Relaxed crystal structures

P2S7 (P-1), relaxed in r2SCAN+rVV10:
{"group": "P-1", "cell": {"a": 6.018, "b": 6.497, "c": 11.105, "alpha": 82.86, "beta": 89.8, "gamma": 85.2}, "sites": [["P", "2i", 0.0546, 0.1702, 0.0643], ["P", "2i", 0.3698, 0.198, 0.5056], ["S", "2i", 0.1567, 0.8474, 0.0869], ["S", "2i", 0.1489, 0.7716, 0.7864], ["S", "2i", 0.2427, 0.2507, 0.6774], ["S", "2i", 0.2836, 0.3617, 0.0487], ["S", "2i", 0.2728, 0.4318, 0.3891], ["S", "2i", 0.2833, 0.9, 0.4721], ["S", "2i", 0.3748, 0.9915, 0.7871]]}
